Relaxed surfaces of AgCd2GaSe4 (Cm)

Miller indices refer to the conventional cell with roughly a = 15.7 Å, b = 4.2 Å, c = 7.5 Å, beta = 116.7°. A slab's termination, or an adsorbate's site, needn't be the most stable one. Unless it was free, the lattice is the bulk crystal's, which may come from another functional.

A (71-1) slab (6 Ag, 12 Cd, 6 Ga and 24 Se atoms), relaxed in r2SCAN+rVV10 with the first 21 atoms held:
48
Lattice="8.4605 0 0 -1.6352 13.0249 0 0 0 26.7168" pbc="T T F"
Se 1.984 1.664 11.224
Se 6.377 1.705 11.333
Cd 4.255 0.27 11.363
Cd 8.302 0.012 11.58
Se 4.452 8.725 11.597
Se 0.012 8.435 11.836
Ga 6.323 9.103 12.991
Ag 2.292 9.256 12.961
Se -0.07 4.742 13.144
Cd 2.201 3.347 13.283
Se 4.324 4.782 13.253
Cd 6.248 3.09 13.5
Se 2.398 11.802 13.517
Se 6.418 11.513 13.756
Ga 4.269 12.181 14.912
Ag 0.238 12.333 14.881
Se 6.337 7.819 15.064
Cd 0.148 6.425 15.204
Se 2.27 7.86 15.174
Se 1.979 1.855 15.437
Cd 4.194 6.167 15.42
Se 0.751 2.875 7.483
Ag 0.269 0.628 8.327
Se 2.362 11.806 9.122
Ag 7.286 3.207 9.354
Se 6.834 11.452 9.395
Se 6.685 5.75 9.464
Ga 1.597 3.414 9.553
Cd 4.461 10.639 9.921
Se 2.123 5.648 10.038
Cd 0.618 10.301 10.18
Ga -0.084 5.995 11.03
Ag 4.67 6.043 10.997
Se 6.146 1.509 15.648
Cd 6.573 9.882 16.643
Ga 3.946 2.257 16.733
Se 4.263 10.992 17.027
Se 0.359 10.867 17.195
Ag 0.331 2.531 17.424
Se 4.368 4.553 17.473
Se 0.127 5.166 17.548
Cd 2.239 9.052 17.519
Ga 2.319 5.718 18.099
Cd 6.283 0.207 18.449
Cd 0.057 13.001 18.592
Se 3.944 1.261 18.911
Se 3.017 7.505 19.377
Se 8.242 1.246 19.634

A (11-1) slab (3 Ag, 6 Cd, 3 Ga and 12 Se atoms), relaxed in r2SCAN+rVV10 with the first 8 atoms held:
24
Lattice="7.9397 0 0 -3.748 7.3491 0 0 0 23.0073" pbc="T T F"
Se 3.788 5.201 10.826
Se 1.9 1.167 10.937
Cd 5.972 3.669 10.903
Cd 0.318 7.024 10.999
Ga 0.142 0.015 12.02
Se 5.958 1.211 12.087
Ag 2.234 3.462 12.13
Se -0.027 4.778 12.181
Se -3.261 6.849 7.097
Se 2.602 3.539 7.244
Cd 4.549 2.081 7.947
Cd -1.237 5.518 7.852
Ga 3.168 5.554 8.405
Se 1 6.823 8.394
Ag 1.243 1.623 8.451
Se -1.081 3.051 8.499
Se -2.954 6.919 14.331
Se 3.13 3.058 14.614
Cd 5.291 1.37 14.724
Cd -0.514 5.423 14.666
Ga 1.098 1.938 14.856
Ag 2.734 5.57 15.151
Se -0.769 2.949 15.773
Se 0.855 6.826 16.298

A (31-3) slab (5 Ag, 10 Cd, 5 Ga and 20 Se atoms), relaxed in r2SCAN+rVV10 with the first 8 atoms held:
40
Lattice="9.8891 0 0 0.5053 10.127 0 0 0 23.1799" pbc="T T F"
Ga 0.619 10.079 11.426
Se 8.298 1.691 11.543
Se 9.192 7.92 11.453
Se 4.161 2.51 11.645
Ag 5.308 4.853 11.618
Cd 1.056 5.912 11.586
Se 3.493 6.735 11.707
Cd 5.9 0.539 11.754
Se 8.317 2.136 6.924
Se 8.975 7.617 7.244
Se 3.682 6.889 7.329
Se 4.142 2.959 7.351
Ag 9.726 10.033 7.72
Cd 6.111 1.332 7.854
Cd 1.187 6.28 7.878
Ga 4.864 5.018 8.117
Cd 8.583 3.187 9.257
Ga 7.891 7.625 9.342
Se 1.379 0.058 9.426
Se 6.153 9.352 9.413
Ag 2.71 2.314 9.477
Se 0.986 4.334 9.525
Se 6.79 5.344 9.499
Cd 3.675 8.275 9.631
Ga 2.628 2.302 13.434
Se 1.331 0.187 13.582
Se 0.991 4.118 13.591
Se 6.92 5.057 13.708
Cd 3.742 8.407 13.709
Se 6.209 9.222 13.879
Cd 8.526 2.92 13.97
Ag 8.288 7.48 13.994
Ga 4.902 4.802 14.803
Cd 5.999 1.182 15.368
Se 3.865 2.74 15.529
Cd 1.374 6.014 15.459
Se 3.852 6.648 15.789
Ag 9.395 9.53 15.849
Se 8.281 1.809 16.268
Se 9.216 7.099 16.353

A (31-1) slab (4 Ag, 8 Cd, 4 Ga and 16 Se atoms), relaxed in r2SCAN+rVV10 with the first 12 atoms held:
32
Lattice="8.2496 0 0 -2.536 8.0714 0 0 0 27.0639" pbc="T T F"
Se 5.841 6.032 11.513
Se 7.141 1.835 11.628
Se 2.984 2.986 12.106
Se 1.301 7.112 12.174
Ga 3.211 1.096 13.508
Ag 2.144 4.986 13.556
Cd 6.349 5.964 14.132
Cd 7.247 2.004 14.195
Se 1.181 0.444 14.691
Se -0.055 4.319 14.806
Se 4.037 5.47 15.284
Se 4.89 1.524 15.352
Se 4.844 3.651 8.203
Se 3.21 7.192 8.21
Ag 5.551 7.867 8.205
Cd 4.269 1.191 8.302
Cd 2.547 4.607 8.691
Se 0.03 4.815 8.944
Se 1.898 0.661 9.173
Ga -0.336 6.681 10.396
Ag 0.976 2.924 10.479
Cd 5.305 3.489 10.851
Cd 3.678 7.587 10.87
Ga 4.342 3.593 16.719
Ag 3.507 7.616 16.664
Cd 1.649 0.759 17.318
Cd 0.534 4.441 17.308
Se 2.535 3.039 18.189
Se 6.182 3.85 18.319
Se 0.443 6.794 18.512
Se 7.607 0.011 18.64
Ga -1.846 6.193 18.552

A (001) slab (2 Ag, 4 Cd, 2 Ga and 8 Se atoms), relaxed in r2SCAN+rVV10 with the first 6 atoms held:
16
Lattice="4.1686 0 0 2.0843 7.6612 0 0 0 26.9338" pbc="T T F"
Se 4.169 1.552 11.694
Se 4.169 5.506 12.661
Cd 2.084 6.95 13.108
Ag 4.169 3.163 13.826
Se 2.084 2.942 15.379
Se 2.084 6.965 15.837
Ag 4.169 1.401 8.193
Se 4.169 7.526 8.68
Se 2.084 3.682 9.051
Cd 4.169 5.134 10.074
Ga 2.084 1.624 10.314
Cd 2.084 0.673 16.816
Ga 2.084 4.772 16.879
Se 4.169 4.867 18.286
Cd 4.169 2.404 19.06
Se 2.084 0.951 19.411

A (010) slab (5 Ag, 10 Cd, 5 Ga and 20 Se atoms), relaxed in r2SCAN+rVV10:
40
Lattice="7.3622 0 0 0.6814 13.7893 0 0 0 22.7373" pbc="T T F"
Se 0.901 10.899 6.723
Se 5.186 7.86 6.877
Se 7.424 4.52 7.08
Se 4.912 0.622 7.33
Cd 5.949 10.294 7.555
Cd 5.339 3.083 7.756
Ga 6.941 6.696 7.835
Ag 7.87 13.193 7.786
Ag 4.062 7.098 9.106
Cd 1.702 10.423 9.11
Se 1.405 0.887 9.206
Cd 1.363 3.516 9.198
Se 3.768 4.486 9.224
Se 4.255 11.384 9.247
Ga 3.661 0.093 9.282
Se 1.233 7.581 9.366
Ag 0.115 0.114 11.369
Se 4.85 0.742 11.369
Cd 4.785 3.433 11.369
Se 7.354 4.403 11.369
Ga 7.376 6.858 11.369
Se 5.181 7.832 11.369
Cd 5.587 10.456 11.369
Se 0.697 11.238 11.369
Se 1.233 7.581 13.372
Ga 3.661 0.093 13.455
Se 1.405 0.887 13.532
Cd 1.363 3.516 13.54
Se 3.768 4.486 13.514
Se 4.255 11.384 13.49
Ag 4.062 7.098 13.631
Cd 1.702 10.423 13.627
Ga 6.941 6.696 14.902
Cd 5.339 3.083 14.981
Ag 7.87 13.193 14.952
Cd 5.949 10.294 15.182
Se 4.912 0.622 15.408
Se 7.424 4.52 15.657
Se 5.186 7.86 15.86
Se 0.901 10.899 16.014

A (113) slab (6 Ag, 12 Cd, 6 Ga and 24 Se atoms), relaxed in r2SCAN+rVV10 with the first 20 atoms held:
48
Lattice="7.9397 0 0 -0.1856 14.5108 0 0 0 27.0824" pbc="T T F"
Se 6.256 12.09 11.006
Se 2.675 3.566 11.289
Se 6.557 4.715 11.363
Se 2.441 10.725 11.393
Ga 4.799 3.601 12.486
Cd 0.501 11.973 12.536
Ag 4.702 10.74 12.71
Se 5.348 1.158 12.843
Cd 0.782 4.613 12.852
Se 1.581 7.145 13.125
Se 5.462 8.293 13.2
Se 1.347 14.303 13.23
Ga 3.705 7.18 14.322
Cd 7.532 1.04 14.373
Ag 3.608 14.319 14.546
Se 4.253 4.736 14.679
Cd 7.628 8.191 14.689
Se 0.486 10.723 14.962
Se 4.368 11.872 15.036
Se 0.438 3.371 15.067
Se 0.897 11.223 7.491
Se 4.929 10.942 7.551
Ag 0.272 13.491 8.107
Cd 4.348 8.67 8.453
Ga 6.943 10.736 8.883
Cd 2.945 11.944 9.104
Se 3.852 0.019 9.308
Se 3.13 6.675 9.282
Se 7.733 0.859 9.526
Ag 6.892 3.152 9.517
Se 7.084 8.521 9.702
Cd 1.62 8.355 10.571
Ga 5.624 14.408 10.646
Ag 5.128 7.011 10.9
Cd 2.1 1.025 10.995
Ag 2.909 2.51 15.504
Cd 6.589 5.116 15.804
Ga 2.617 10.599 16.066
Se 3.12 8.255 16.529
Cd 6.701 11.855 16.478
Se 7.165 14.471 16.86
Se 7.395 7.148 17.119
Ga 1.432 13.872 17.218
Se 3.544 0.673 17.29
Cd 5.469 8.824 17.517
Cd 4.357 12.754 18.059
Se 1.907 11.719 18.177
Se 6.05 10.968 18.869

A (113) slab (9 Ag, 18 Cd, 9 Ga and 36 Se atoms), relaxed in r2SCAN+rVV10 with the first 24 atoms held:
72
Lattice="7.9397 0 0 -0.1856 14.5108 0 0 0 32.5923" pbc="T T F"
Ga 3.705 7.18 14.322
Cd 7.532 1.04 14.373
Ag 3.608 14.319 14.546
Se 4.253 4.736 14.679
Cd 7.628 8.191 14.689
Se 0.486 10.723 14.962
Se 4.368 11.872 15.036
Se 0.438 3.371 15.067
Cd 6.437 4.619 16.209
Ga 2.61 10.758 16.159
Ag 2.699 3.387 16.383
Se 3.159 8.315 16.516
Cd 6.534 11.77 16.525
Se 7.332 14.302 16.798
Se 3.459 0.94 16.873
Se 7.284 6.95 16.903
Cd 5.343 8.198 18.046
Ga 1.516 14.337 17.995
Ag 1.605 6.965 18.22
Cd 5.625 0.838 18.362
Se 2.065 11.894 18.353
Se 6.423 3.37 18.635
Se 2.365 4.518 18.71
Se 6.189 10.528 18.74
Se 4.934 11.018 7.542
Se 0.815 11.379 7.519
Ag 0.234 13.664 8.126
Cd 4.219 8.764 8.369
Ga 6.902 10.813 8.947
Cd 2.928 12.015 9.05
Se 3.097 6.701 9.175
Se 3.878 0.037 9.382
Se 7.69 1.003 9.592
Se 7.061 8.554 9.646
Ag 7.04 3.328 9.979
Cd 1.55 8.254 10.572
Ga 5.652 14.429 10.722
Ag 5.016 7.257 10.813
Cd 2.074 1.036 11.031
Se 6.342 12.107 11.121
Se 2.718 3.606 11.185
Se 2.534 10.609 11.247
Se 6.417 5.039 11.596
Cd 0.692 11.938 12.426
Ga 4.718 3.593 12.47
Ag 4.697 10.729 12.675
Cd 0.863 4.578 12.783
Se 5.367 1.186 12.888
Se 1.596 7.145 13.159
Se 5.444 8.28 13.226
Se 1.359 14.297 13.249
Ga 0.575 3.459 19.817
Cd 4.249 11.881 19.804
Se 1.203 0.964 20.2
Cd 4.5 4.247 20.245
Ag 0.385 10.731 20.229
Se 5.301 6.794 20.294
Se 1.252 8.178 20.555
Se 5.186 14.158 20.705
Ag 7.665 13.394 21.224
Cd 3.503 1.303 21.363
Ga 7.418 6.847 21.462
Cd 3.686 8.021 21.884
Se 0.01 4.511 21.996
Se 4.053 10.661 22.253
Se 4.268 3.34 22.701
Ga 6.262 10.128 22.667
Se 0.239 11.449 22.898
Cd 2.355 5.058 23.003
Cd 1.263 8.952 23.442
Se 6.718 7.948 23.575
Se 2.975 7.208 24.296

A (311) slab (5 Ag, 10 Cd, 5 Ga and 20 Se atoms), relaxed in r2SCAN+rVV10 with the first 16 atoms held:
40
Lattice="8.4605 0 0 0.1742 9.8875 0 0 0 27.8027" pbc="T T F"
Cd 6.841 2.561 11.957
Cd 2.794 2.71 12.259
Se 4.712 8.1 12.486
Se 0.692 8.263 12.824
Ga 2.564 6.818 12.859
Ag 6.993 6.812 13.014
Se 0.523 2.512 13.646
Se 4.916 2.396 13.66
Cd 4.962 9.849 14.487
Cd 0.74 0.11 14.788
Se 2.658 5.5 15.016
Ga 0.51 4.218 15.389
Se 7.099 5.662 15.354
Ag 4.939 4.211 15.544
Se 3.037 9.684 16.189
Se 7.104 9.8 16.176
Se 0.976 7.855 7.973
Cd 7.056 8.48 8.379
Se 4.55 8.054 8.507
Cd 0.593 6.133 9.773
Se 2.586 1.197 10.143
Se 6.649 0.617 10.242
Cd 4.937 6.112 10.158
Ag 0.988 9.127 10.355
Ga 4.593 9.655 10.401
Se 7.079 4.996 10.95
Se 2.668 5.16 11.108
Cd 2.783 7.199 17.15
Cd 7.297 7.54 17.361
Se 0.678 2.938 17.525
Ga 7.003 1.661 17.855
Se 5.259 3.283 18.024
Ag 3.013 1.534 18.189
Cd 7.376 4.821 18.453
Se 5.011 7.139 18.733
Se 0.807 6.684 18.89
Ga 5.037 9.322 19.643
Ag 1.082 9.177 19.698
Se 7.01 0.51 19.973
Se 3.018 0.469 20.562
